Relaxed structures: Pmn21 Cu3AsS4(110) on Pmc21 AlGaN2(010) [wurtzite (10-10)]

1 cell of Cu3AsS4(110) on 4 of AlGaN2(010), with [001] along [100]; the film is strained by +4.7% and +2.9% in the plane and −3.2% along its normal. The learned potential PET-MAD placed the film on the substrate, for up to three pairs of terminations. DFT then relaxed up to 6 Å on each side of the interface, with the rest of the substrate held and the rest of the film rigid, and the same atoms of each slab alone.

The interface (32 Al, 10 As, 30 Cu, 32 Ga, 64 N and 40 S atoms), relaxed in r2SCAN+rVV10:
208
Lattice="6.2829 0 0 0 10.1755 0 0 0 57.6" pbc="T T F"
N 0 1.965 6.996
N 3.142 1.965 6.996
N 0 7.053 6.996
N 3.142 7.053 6.996
Ga 0 0.17 7.21
Ga 3.141 0.17 7.21
Ga 0 5.258 7.21
Ga 3.141 5.258 7.21
Al 1.572 2.531 7.759
Al 4.713 2.531 7.759
Al 1.572 7.619 7.759
Al 4.713 7.619 7.759
N 1.571 4.422 7.865
N 4.713 4.422 7.865
N 1.571 9.51 7.865
N 4.713 9.51 7.865
N 1.57 1.895 9.6
N 4.712 1.895 9.6
N 1.57 6.983 9.6
N 4.712 6.983 9.6
Al 1.571 0.012 9.684
Al 4.712 0.012 9.684
Al 1.571 5.1 9.684
Al 4.712 5.1 9.684
Ga -0.001 2.53 10.528
Ga 3.141 2.53 10.528
N 0 4.499 10.51
N 3.141 4.499 10.51
Ga -0.001 7.618 10.528
Ga 3.141 7.618 10.528
N 0 9.587 10.51
N 3.141 9.587 10.51
Ga 0 0.002 12.368
Ga 3.142 0.002 12.368
N 0 1.963 12.397
N 3.142 1.963 12.397
Ga 0 5.09 12.368
Ga 3.142 5.09 12.368
N 0 7.051 12.397
N 3.142 7.051 12.397
Al 1.571 2.544 13.269
Al 4.712 2.544 13.269
N 1.571 4.433 13.306
N 4.712 4.433 13.306
Al 1.571 7.632 13.269
Al 4.712 7.632 13.269
N 1.571 9.52 13.306
N 4.712 9.52 13.306
N 1.571 1.889 15.034
N 4.712 1.889 15.034
N 1.571 6.976 15.034
N 4.712 6.976 15.034
Al 1.571 0 15.071
Al 4.712 0 15.071
Al 1.571 5.088 15.071
Al 4.712 5.088 15.071
N 0 4.507 15.943
N 3.142 4.507 15.943
N 0 9.595 15.943
N 3.142 9.595 15.943
Ga 0 2.546 15.972
Ga 3.142 2.546 15.972
Ga 0 7.634 15.972
Ga 3.142 7.634 15.972
Ga 0 0.002 17.803
Ga 3.142 0.002 17.803
N 0 1.963 17.832
N 3.142 1.963 17.832
Ga 0 5.09 17.803
Ga 3.142 5.09 17.803
N 0 7.051 17.832
N 3.142 7.051 17.832
Al 1.571 2.544 18.704
Al 4.712 2.544 18.704
N 1.571 4.433 18.741
N 4.712 4.433 18.741
Al 1.571 7.632 18.704
Al 4.712 7.632 18.704
N 1.571 9.52 18.741
N 4.712 9.52 18.741
Al 1.571 0 20.506
Al 4.712 0 20.506
N 1.571 1.889 20.469
N 4.712 1.889 20.469
Al 1.571 5.088 20.506
Al 4.712 5.088 20.506
N 1.571 6.976 20.469
N 4.712 6.976 20.469
Ga 0 2.546 21.407
Ga 3.142 2.546 21.407
N 0 4.507 21.378
N 3.142 4.507 21.378
Ga 0 7.634 21.407
Ga 3.142 7.634 21.407
N 0 9.595 21.378
N 3.142 9.595 21.378
Ga 3.138 0 23.23
Ga 3.124 5.091 23.237
Ga 6.278 5.089 23.249
Ga 0.011 10.171 23.246
N 0.008 1.964 23.264
N 3.131 1.964 23.265
N 0.02 7.045 23.253
N 3.147 7.043 23.254
Al 1.569 2.543 24.144
Al 4.71 2.551 24.099
Al 1.587 7.64 24.127
Al 4.727 7.643 24.094
N 4.704 9.525 24.128
N 1.567 4.43 24.205
N 4.685 4.435 24.172
N 1.589 9.532 24.174
N 4.76 6.967 25.843
N 4.724 1.886 25.853
Al 4.691 5.091 25.949
N 1.599 6.952 25.899
Al 4.73 10.161 25.924
N 1.562 1.885 25.959
Al 1.517 5.078 25.997
Al 1.556 10.153 26.001
Ga 3.191 7.643 26.743
Ga 0.023 7.789 26.722
N 6.262 9.636 26.708
Ga 3.174 2.463 26.786
Ga 6.25 2.607 26.773
N 6.219 4.508 26.803
N 3.162 9.556 26.781
N 3.096 4.41 26.881
Cu 5.861 5.503 28.599
Cu 3.602 9.732 28.66
As 3.255 4.571 28.836
S 3.812 6.685 28.8
S 0.807 7.473 28.918
S 3.904 1.843 28.967
Cu 6.04 2.189 29.419
S 0.889 4.072 29.779
As 6.274 8.714 30.575
S 4.045 9.002 30.735
S 0.803 0.7 30.789
Cu 3.054 0.913 30.926
Cu 6.126 5.091 31.549
S 3.897 5.18 31.664
Cu 3.136 7.24 32.086
S 0.791 7.288 32.091
Cu 6.25 1.557 32.832
S 3.924 1.654 32.89
S 0.777 3.724 33.16
Cu 3.081 3.784 33.187
Cu 6.221 8.13 34.009
S 3.926 8.165 34.047
S 0.839 0.046 34.387
As 3.119 0.107 34.396
As 6.262 4.492 35.163
S 3.984 4.553 35.165
S 0.79 6.609 35.513
Cu 3.079 6.64 35.551
Cu 6.194 0.884 36.293
S 3.887 0.848 36.383
S 0.778 3.006 36.659
Cu 3.1 3.022 36.666
Cu 6.235 7.376 37.547
S 3.922 7.383 37.557
S 0.746 9.546 37.832
Cu 3.057 9.5 37.914
Cu 6.221 3.745 38.668
S 3.926 3.78 38.706
S 0.839 5.837 39.046
As 3.119 5.898 39.054
As 6.262 0.107 39.822
S 3.984 0.168 39.824
S 0.79 2.224 40.172
Cu 3.079 2.256 40.21
S 3.887 6.638 41.042
Cu 6.194 6.675 40.952
S 0.778 8.796 41.318
Cu 3.1 8.813 41.325
S 3.922 2.998 42.216
Cu 6.235 2.991 42.206
S 0.746 5.161 42.491
Cu 3.057 5.115 42.573
Cu 6.221 9.536 43.327
S 3.926 9.571 43.365
S 0.839 1.452 43.705
As 3.119 1.513 43.714
As 6.262 5.897 44.481
S 3.984 5.959 44.483
S 0.79 8.015 44.831
Cu 3.079 8.046 44.869
Cu 6.194 2.29 45.611
S 3.887 2.254 45.701
S 0.787 4.407 45.965
Cu 3.105 4.423 46.006
S 3.91 8.821 46.853
Cu 6.237 8.789 46.883
S 0.743 0.791 47.142
Cu 3.072 0.777 47.307
Cu 0.015 5.111 47.987
S 4.013 5.27 47.992
S 0.851 7.209 48.395
As 3.127 7.346 48.379
Cu 2.888 3.596 48.868
As 6.281 1.59 49.124
S 3.981 1.695 49.252
S 0.783 3.621 49.532
Cu 6.028 8.585 49.722
Cu 2.896 10.075 49.99
S 3.926 8.106 50.294
S 0.775 0.18 50.635

The strained slab of Pmn21 Cu3AsS4(110) alone (10 As, 30 Cu and 40 S atoms), relaxed in r2SCAN+rVV10:
80
Lattice="6.2829 0 0 0 10.1755 0 0 0 35.84" pbc="T T F"
S 3.938 5.815 6.705
S 0.811 8.054 7.052
Cu 6.043 6.089 7.373
Cu 2.915 7.595 7.62
S 3.952 2.393 7.833
S 0.862 4.318 8.105
As 3.179 4.427 8.25
Cu 6.063 2.421 8.489
S 4.016 8.958 8.948
As 0.024 8.817 8.973
S 0.893 0.734 9.351
Cu 3.185 0.885 9.361
Cu 6.236 5.218 10.045
S 3.925 5.22 10.236
S 0.802 7.349 10.512
Cu 3.126 7.425 10.473
Cu 0.001 1.576 11.342
S 3.961 1.582 11.391
S 0.781 3.751 11.644
Cu 3.08 3.692 11.747
Cu 6.245 8.129 12.496
S 3.95 8.164 12.534
S 0.863 0.045 12.874
As 3.143 0.106 12.883
As 0.003 4.49 13.65
S 4.008 4.552 13.652
S 0.814 6.608 14
Cu 3.103 6.639 14.038
Cu 6.218 0.883 14.78
S 3.911 0.847 14.87
S 0.802 3.005 15.146
Cu 3.124 3.021 15.153
S 3.946 7.382 16.044
Cu 6.259 7.375 16.034
S 0.77 9.544 16.319
Cu 3.081 9.499 16.401
Cu 6.245 3.744 17.155
S 3.95 3.779 17.193
S 0.863 5.835 17.533
As 3.143 5.897 17.542
As 0.003 0.106 18.309
S 4.008 0.167 18.311
S 0.814 2.223 18.659
Cu 3.103 2.255 18.697
Cu 6.218 6.674 19.439
S 3.911 6.637 19.529
S 0.802 8.795 19.805
Cu 3.124 8.812 19.812
S 3.946 2.997 20.703
Cu 6.259 2.99 20.693
S 0.77 5.16 20.978
Cu 3.081 5.114 21.06
Cu 6.245 9.534 21.814
S 3.95 9.57 21.852
S 0.863 1.451 22.192
As 3.143 1.512 22.201
As 0.003 5.896 22.968
S 4.008 5.958 22.97
S 0.814 8.014 23.318
Cu 3.103 8.045 23.356
Cu 6.218 2.289 24.098
S 3.911 2.252 24.188
S 0.811 4.406 24.452
Cu 3.129 4.422 24.493
S 3.934 8.82 25.34
Cu 6.261 8.788 25.371
S 0.767 0.79 25.629
Cu 3.096 0.776 25.794
Cu 0.039 5.109 26.474
S 4.037 5.269 26.479
S 0.875 7.208 26.882
As 3.151 7.345 26.867
Cu 2.912 3.595 27.355
As 0.022 1.589 27.611
S 4.005 1.694 27.739
S 0.807 3.62 28.019
Cu 6.052 8.584 28.209
Cu 2.92 10.074 28.477
S 3.95 8.105 28.781
S 0.799 0.179 29.122
